Relaxed structures from a DFT study of an adatom of Si on free-standing monolayer 2H-WSe2

They can include metastable forms and reference structures, such as a clean host or a free molecule. Learned potentials proposed many of the starting structures, and made any amorphous part.

A slab (Se72SiW36, net moment 2 μB), relaxed in rev-vdW-DF2:
109
Lattice="19.8263 0 0 -9.9132 17.1701 0 0 0 19" pbc="T T F"
Se -0.003 1.917 6.643
Se 3.307 1.917 6.643
Se -6.602 13.348 6.643
Se 9.907 13.348 6.643
Se -4.947 16.214 6.643
Se 8.252 16.214 6.643
Se 6.609 1.908 6.657
Se 9.914 1.908 6.656
Se 13.217 1.908 6.656
Se 16.522 1.908 6.657
Se -1.653 4.772 6.656
Se 1.652 4.768 6.661
Se 4.958 4.772 6.656
Se 8.261 4.77 6.656
Se 11.565 4.77 6.657
Se 14.87 4.77 6.656
Se -3.304 7.632 6.659
Se 0 7.632 6.659
Se 3.304 7.632 6.659
Se 6.608 7.632 6.659
Se 9.913 7.631 6.656
Se 13.218 7.631 6.656
Se -4.955 10.491 6.656
Se -1.652 10.493 6.659
Se 1.652 10.493 6.661
Se 4.956 10.493 6.659
Se 8.259 10.491 6.656
Se 11.565 10.493 6.657
Se -3.305 13.355 6.661
Se 0 13.354 6.659
Se 3.304 13.354 6.659
Se 6.61 13.355 6.661
Se -8.261 16.216 6.676
Se -1.649 16.216 6.656
Se 1.652 16.215 6.659
Se 4.954 16.216 6.656
W 3.338 0.019 8.324
W 9.913 0.001 8.339
W 13.218 0.001 8.339
W 19.793 0.019 8.324
W -1.649 2.864 8.336
W 1.652 2.851 8.336
W 4.953 2.864 8.336
W 8.262 2.863 8.337
W 11.565 2.862 8.338
W 14.868 2.863 8.337
W -3.305 5.723 8.339
W -0.002 5.724 8.34
W 3.307 5.724 8.34
W 6.61 5.723 8.339
W 9.913 5.724 8.338
W 13.218 5.724 8.338
W -4.957 8.585 8.339
W -1.652 8.586 8.34
W 1.652 8.584 8.341
W 4.956 8.586 8.341
W 8.262 8.585 8.339
W 11.565 8.583 8.337
W -6.605 11.449 8.336
W -3.305 11.445 8.34
W -0.001 11.447 8.341
W 3.305 11.447 8.341
W 6.61 11.445 8.34
W 9.909 11.449 8.336
W -4.966 14.314 8.336
W -1.651 14.31 8.34
W 1.652 14.308 8.341
W 4.955 14.31 8.34
W 8.27 14.314 8.336
W 11.565 14.27 8.324
W -3.304 17.166 8.336
W 6.609 17.166 8.336
Se -0.003 1.908 10.024
Se 3.307 1.908 10.024
Se 6.608 1.908 10.016
Se 9.913 1.909 10.02
Se 13.218 1.909 10.02
Se 16.522 1.908 10.016
Se -1.653 4.769 10.02
Se 1.652 4.764 10.017
Se 4.958 4.769 10.02
Se 8.262 4.769 10.02
Se 11.565 4.77 10.019
Se 14.869 4.769 10.02
Se -3.305 7.631 10.02
Se 0 7.63 10.022
Se 3.305 7.63 10.022
Se 6.61 7.631 10.02
Se 9.914 7.631 10.02
Se 13.217 7.631 10.02
Se -4.958 10.492 10.02
Se -1.653 10.493 10.022
Se 1.652 10.493 10.022
Se 4.958 10.493 10.022
Se 8.262 10.492 10.02
Se 11.565 10.493 10.016
Se -6.61 13.353 10.024
Se -3.309 13.358 10.017
Se -0.001 13.355 10.022
Se 3.305 13.355 10.022
Se 6.614 13.358 10.017
Se 9.915 13.353 10.024
Se -8.261 16.216 9.971
Se -4.956 16.219 10.024
Se -1.652 16.218 10.02
Se 1.652 16.217 10.02
Se 4.957 16.218 10.02
Se 8.26 16.219 10.024
Si -8.261 16.215 12.357

A slab (Se72SiW36, charge -1, net moment 1 μB), relaxed in rev-vdW-DF2:
109
Lattice="19.8263 0 0 -9.9132 17.1701 0 0 0 19" pbc="T T F"
Se 0 1.922 6.663
Se 3.3 1.918 6.676
Se 6.601 1.905 6.707
Se 9.914 1.906 6.7
Se 13.218 1.908 6.7
Se 16.527 1.909 6.702
Se -1.652 4.77 6.704
Se 1.653 4.764 6.711
Se 4.956 4.773 6.698
Se 8.26 4.772 6.701
Se 11.566 4.77 6.703
Se 14.87 4.771 6.703
Se -3.304 7.632 6.71
Se 0.001 7.63 6.708
Se 3.302 7.631 6.706
Se 6.607 7.632 6.706
Se 9.914 7.632 6.701
Se 13.218 7.631 6.703
Se -4.956 10.494 6.704
Se -1.652 10.494 6.708
Se 1.651 10.492 6.71
Se 4.954 10.493 6.704
Se 8.259 10.492 6.699
Se 11.568 10.496 6.702
Se -6.599 13.346 6.663
Se 9.909 13.344 6.673
Se -3.309 13.358 6.711
Se 0 13.352 6.705
Se 3.302 13.352 6.704
Se 6.614 13.358 6.709
Se -8.261 16.217 6.713
Se -4.95 16.21 6.678
Se -1.649 16.213 6.697
Se 1.652 16.214 6.705
Se 4.954 16.214 6.698
Se 8.25 16.218 6.676
W 11.582 14.258 8.347
W 3.338 0.025 8.363
W 9.911 0 8.382
W 13.22 0.001 8.382
W 19.793 0.043 8.351
W 1.642 2.832 8.379
W -1.63 2.855 8.379
W 4.936 2.866 8.375
W 8.263 2.863 8.379
W 11.565 2.86 8.382
W 14.868 2.863 8.381
W -0.003 5.722 8.387
W 3.311 5.724 8.385
W 6.607 5.721 8.383
W 9.912 5.725 8.382
W 13.218 5.724 8.384
W 16.521 5.719 8.386
W -1.649 8.587 8.389
W 1.652 8.583 8.39
W 4.953 8.587 8.387
W 8.264 8.587 8.383
W 11.565 8.583 8.382
W 14.865 8.587 8.386
W -3.307 11.445 8.386
W -0.002 11.448 8.39
W 3.306 11.448 8.388
W 6.608 11.442 8.383
W -6.606 11.466 8.379
W 9.91 11.453 8.376
W -4.988 14.313 8.377
W -1.647 14.313 8.385
W 1.652 14.304 8.387
W 4.951 14.311 8.383
W 8.287 14.321 8.371
W -3.308 17.152 8.375
W 6.611 17.164 8.375
Se 6.599 1.903 10.049
Se 6.625 13.364 10.05
Se -8.254 16.226 10.045
Se 0.01 1.888 10.086
Se 3.297 1.895 10.077
Se 9.911 1.907 10.062
Se 13.219 1.908 10.064
Se 16.529 1.903 10.056
Se -1.65 4.76 10.066
Se 1.652 4.753 10.059
Se 4.956 4.765 10.067
Se 8.26 4.768 10.063
Se 11.565 4.769 10.063
Se 14.869 4.767 10.066
Se -3.307 7.63 10.065
Se 0.001 7.627 10.07
Se 3.304 7.628 10.071
Se 6.61 7.631 10.063
Se 9.915 7.632 10.065
Se 13.215 7.632 10.066
Se -4.964 10.5 10.065
Se -1.656 10.496 10.07
Se 1.653 10.494 10.069
Se 4.958 10.494 10.069
Se 8.265 10.498 10.063
Se 11.565 10.501 10.057
Se -6.624 13.371 10.082
Se -3.32 13.364 10.057
Se -0.002 13.356 10.071
Se 3.306 13.355 10.07
Se 9.931 13.361 10.061
Se -4.968 16.219 10.07
Se -1.655 16.218 10.066
Se 1.652 16.218 10.063
Se 4.962 16.218 10.063
Se 8.273 16.228 10.059
Si -8.068 16.387 12.337

A slab (Se72SiW36, charge -2), relaxed in rev-vdW-DF2:
109
Lattice="19.8263 0 0 -9.9132 17.1701 0 0 0 19" pbc="T T F"
Se 0.003 1.916 6.663
Se 3.295 1.902 6.712
Se 6.609 1.907 6.706
Se 9.914 1.907 6.705
Se 13.228 1.902 6.713
Se 16.52 1.916 6.663
Se -1.652 4.756 6.723
Se 1.65 4.769 6.706
Se 4.956 4.77 6.705
Se 8.261 4.769 6.709
Se 11.567 4.77 6.705
Se 14.872 4.769 6.706
Se -3.302 7.632 6.711
Se -0.002 7.632 6.711
Se 3.303 7.632 6.717
Se 6.608 7.632 6.705
Se 9.914 7.632 6.705
Se 13.219 7.632 6.717
Se -4.954 10.494 6.711
Se -1.652 10.493 6.719
Se 1.65 10.494 6.711
Se 4.956 10.495 6.706
Se 8.261 10.504 6.713
Se 11.567 10.495 6.706
Se 6.603 13.348 6.663
Se 9.919 13.348 6.663
Se -6.62 13.361 6.723
Se -3.305 13.352 6.711
Se 0.001 13.352 6.711
Se 3.316 13.361 6.723
Se -8.252 16.214 6.663
Se -4.958 16.214 6.706
Se -1.652 16.215 6.717
Se 1.654 16.214 6.706
Se 4.948 16.214 6.663
Se 8.261 16.216 6.72
W 0.05 0.029 8.352
W 6.603 0.004 8.39
W 9.92 0.004 8.39
W 16.472 0.029 8.353
W 18.174 2.807 8.377
W 1.625 2.857 8.381
W 4.961 2.864 8.386
W 8.261 2.858 8.388
W 11.562 2.864 8.386
W 14.898 2.857 8.381
W 0.008 5.727 8.391
W 3.305 5.716 8.39
W 6.606 5.725 8.388
W 9.916 5.725 8.388
W 13.218 5.716 8.39
W 16.515 5.727 8.391
W -4.949 8.589 8.395
W -1.652 8.581 8.397
W 1.645 8.589 8.395
W 4.963 8.589 8.39
W 8.261 8.58 8.386
W 11.559 8.589 8.39
W -3.308 11.449 8.397
W 0.004 11.449 8.397
W 3.305 11.438 8.391
W 13.217 11.438 8.391
W 6.599 11.473 8.381
W 9.923 11.473 8.381
W -4.949 14.313 8.391
W -1.652 14.3 8.395
W 1.645 14.313 8.391
W 5.004 14.336 8.377
W 8.261 14.251 8.352
W 11.519 14.336 8.377
W -6.626 17.149 8.381
W 3.322 17.148 8.381
Se -0.007 1.878 10.088
Se 3.292 1.9 10.057
Se 6.607 1.909 10.071
Se 9.916 1.909 10.071
Se 13.231 1.9 10.056
Se 16.529 1.878 10.089
Se -1.652 4.739 10.053
Se 1.649 4.759 10.071
Se 4.956 4.767 10.071
Se 8.261 4.769 10.069
Se 11.566 4.767 10.071
Se 14.874 4.759 10.071
Se -3.303 7.627 10.079
Se -0.001 7.627 10.079
Se 3.307 7.63 10.067
Se 6.611 7.633 10.071
Se 9.911 7.633 10.071
Se 13.215 7.63 10.067
Se -4.959 10.496 10.079
Se -1.652 10.493 10.076
Se 1.655 10.496 10.079
Se 4.964 10.501 10.071
Se 8.261 10.508 10.056
Se 11.558 10.501 10.071
Se -6.635 13.369 10.053
Se -3.308 13.356 10.079
Se 0.004 13.356 10.079
Se 3.33 13.37 10.053
Se 6.631 13.375 10.089
Se 9.891 13.376 10.088
Se -8.29 16.225 10.088
Se -4.967 16.218 10.071
Se -1.652 16.219 10.067
Se 1.664 16.218 10.071
Se 4.986 16.225 10.088
Se 8.261 16.216 10.08
Si 8.266 16.216 12.337
